Relaxed surfaces of HgAgPd2 (I4/mmm)

Miller indices refer to the conventional cell with roughly a = 4.2 Å, c = 7.3 Å. A slab's termination, or an adsorbate's site, needn't be the most stable one. Unless it was free, the lattice is the bulk crystal's, which may come from another functional.

A (112) slab (7 Ag, 7 Hg and 14 Pd atoms), relaxed in PBEsol:
28
Lattice="4.6925 0 0 0 5.9907 0 0 0 28.2344" pbc="T T F"
Hg 1.826 2.995 7.116
Ag 1.841 0 7.174
Pd 4.173 1.504 7.285
Pd 4.173 4.486 7.285
Hg 4.652 0 9.529
Pd 2.292 1.499 9.486
Ag 4.656 2.995 9.536
Pd 2.292 4.492 9.486
Ag 2.767 0 11.804
Pd 0.426 1.498 11.822
Hg 2.766 2.995 11.8
Pd 0.426 4.493 11.822
Hg 0.869 0 14.117
Pd 3.215 1.499 14.117
Ag 0.869 2.995 14.117
Pd 3.215 4.491 14.117
Ag 3.662 0 16.43
Pd 1.311 1.498 16.413
Hg 3.664 2.995 16.435
Pd 1.311 4.493 16.413
Hg 1.777 0 18.705
Pd 4.137 1.499 18.748
Ag 1.773 2.995 18.699
Pd 4.137 4.492 18.748
Pd 2.257 1.504 20.949
Pd 2.257 4.486 20.949
Ag 4.588 0 21.06
Hg 4.603 2.995 21.119

A (100) slab (7 Ag, 7 Hg and 14 Pd atoms), relaxed in PBEsol:
28
Lattice="4.2361 0 0 0 7.2243 0 0 0 27.1082" pbc="T T F"
Hg 0 0 7.103
Ag 0 3.612 7.164
Pd 2.118 1.78 7.309
Pd 2.118 5.444 7.309
Pd 0 1.803 9.288
Hg 2.118 3.612 9.328
Pd 0 5.421 9.288
Ag 2.118 0 9.353
Hg 0 0 11.427
Pd 2.118 1.811 11.443
Ag 0 3.612 11.428
Pd 2.118 5.413 11.443
Ag 2.118 0 13.554
Pd 0 1.802 13.554
Hg 2.118 3.612 13.554
Pd 0 5.422 13.554
Hg 0 0 15.681
Pd 2.118 1.811 15.665
Ag 0 3.612 15.681
Pd 2.118 5.413 15.665
Ag 2.118 0 17.756
Pd 0 1.803 17.82
Hg 2.118 3.612 17.78
Pd 0 5.421 17.82
Pd 2.118 1.78 19.799
Pd 2.118 5.444 19.799
Ag 0 3.612 19.944
Hg 0 0 20.005

A (213) slab (14 Ag, 14 Hg and 28 Pd atoms), relaxed in PBEsol:
56
Lattice="9.3851 0 0 1.912 9.2772 0 0 0 24.8224" pbc="T T F"
Ag 4.721 8.786 7.364
Pd 0.416 1.001 7.736
Pd 5.049 1.041 7.782
Hg 2.726 2.42 7.9
Hg 7.431 2.366 7.896
Pd 5.086 3.79 8.446
Pd 9.761 3.786 8.425
Ag 2.743 5.22 8.643
Ag 7.427 5.229 8.618
Pd 5.075 6.636 9.087
Pd 9.768 6.612 9.118
Hg 7.422 8.073 9.231
Hg 2.725 8.079 9.31
Pd 7.842 0.246 9.709
Pd 3.205 0.312 9.884
Ag 0.848 1.752 10.246
Ag 5.583 1.776 10.284
Pd 7.888 3.234 10.539
Pd 3.2 3.212 10.576
Hg 5.558 4.671 10.99
Hg 10.256 4.654 10.979
Pd 7.89 6.125 11.229
Pd 3.194 6.11 11.255
Ag 10.262 7.565 11.646
Ag 5.558 7.538 11.679
Pd 3.216 9.003 12.005
Pd 7.886 8.966 11.957
Hg 8.314 1.168 12.351
Hg 3.676 1.197 12.471
Pd 1.302 2.639 12.817
Pd 6.017 2.675 12.865
Ag 8.345 4.104 13.143
Ag 3.64 4.077 13.176
Pd 1.323 5.531 13.568
Pd 6.012 5.517 13.593
Hg 3.647 6.988 13.844
Hg 8.345 6.97 13.833
Pd 10.703 8.429 14.247
Pd 6.015 8.407 14.283
Ag 6.408 0.589 14.538
Ag 1.758 0.612 14.577
Pd 8.786 2.053 14.939
Pd 4.148 2.118 15.114
Hg 1.793 3.562 15.512
Hg 6.481 3.569 15.592
Pd 4.135 5.029 15.704
Pd 8.828 5.005 15.735
Ag 1.775 6.421 16.179
Ag 6.475 6.413 16.204
Pd 4.142 7.856 16.397
Pd 8.816 7.852 16.376
Hg 11.177 9.222 16.922
Hg 6.471 9.276 16.926
Pd 6.941 1.323 17.04
Pd 2.189 1.363 17.087
Ag 9.181 2.856 17.459

A (301) slab (16 Ag, 16 Hg and 32 Pd atoms), relaxed in PBEsol:
64
Lattice="8.4721 0 0 -2.118 11.0415 0 0 0 25.4864" pbc="T T F"
Ag -0.004 3.694 7.31
Pd 2.108 5.4 7.749
Pd 6.368 5.429 7.747
Hg 0.017 7.132 7.798
Hg 4.221 7.138 7.821
Pd 6.359 8.777 8.343
Pd 2.114 8.832 8.35
Ag -0.026 10.618 8.529
Ag 4.261 10.614 8.528
Pd 4.235 1.268 9.027
Pd -0.002 1.38 8.977
Hg 2.169 3.069 9.137
Hg 6.299 3.078 9.124
Pd 4.236 4.899 9.586
Pd 0.002 4.934 9.679
Ag 2.133 6.703 10.057
Ag 6.341 6.69 10.074
Pd -0.007 8.456 10.304
Pd 4.245 8.467 10.312
Hg 6.357 10.235 10.648
Hg 2.116 10.196 10.695
Pd 2.117 0.964 10.968
Pd 6.356 0.97 10.955
Ag 4.233 2.758 11.334
Ag 0.005 2.745 11.358
Pd 2.117 4.491 11.69
Pd 6.357 4.475 11.683
Hg -0.002 6.295 12.089
Hg 4.24 6.27 12.065
Pd 2.129 8.039 12.439
Pd 6.344 8.072 12.435
Ag 0.002 9.81 12.743
Ag 4.234 9.836 12.743
Pd 4.225 0.564 13.047
Pd 0.01 0.532 13.051
Hg 2.115 2.333 13.421
Hg 6.356 2.309 13.398
Pd -0.003 4.129 13.803
Pd 4.237 4.113 13.796
Ag 6.349 5.859 14.128
Ag 2.121 5.845 14.153
Pd -0.002 7.634 14.531
Pd 4.238 7.639 14.519
Hg 2.12 9.449 14.791
Hg 6.351 9.41 14.838
Pd 2.109 0.136 15.174
Pd 6.361 0.148 15.182
Ag 0.013 1.914 15.412
Ag 4.221 1.901 15.429
Pd 6.352 3.67 15.807
Pd 2.119 3.705 15.901
Hg 4.185 5.535 16.349
Hg 0.055 5.526 16.363
Pd 6.356 7.224 16.51
Pd 2.119 7.336 16.46
Ag -0.025 9.031 16.958
Ag 4.262 9.028 16.958
Pd 2.122 10.813 17.136
Pd 6.349 10.868 17.144
Hg 2.133 1.465 17.666
Hg 6.337 1.471 17.689
Pd -0.014 3.174 17.739
Pd 4.246 3.204 17.738
Ag 6.358 4.909 18.177
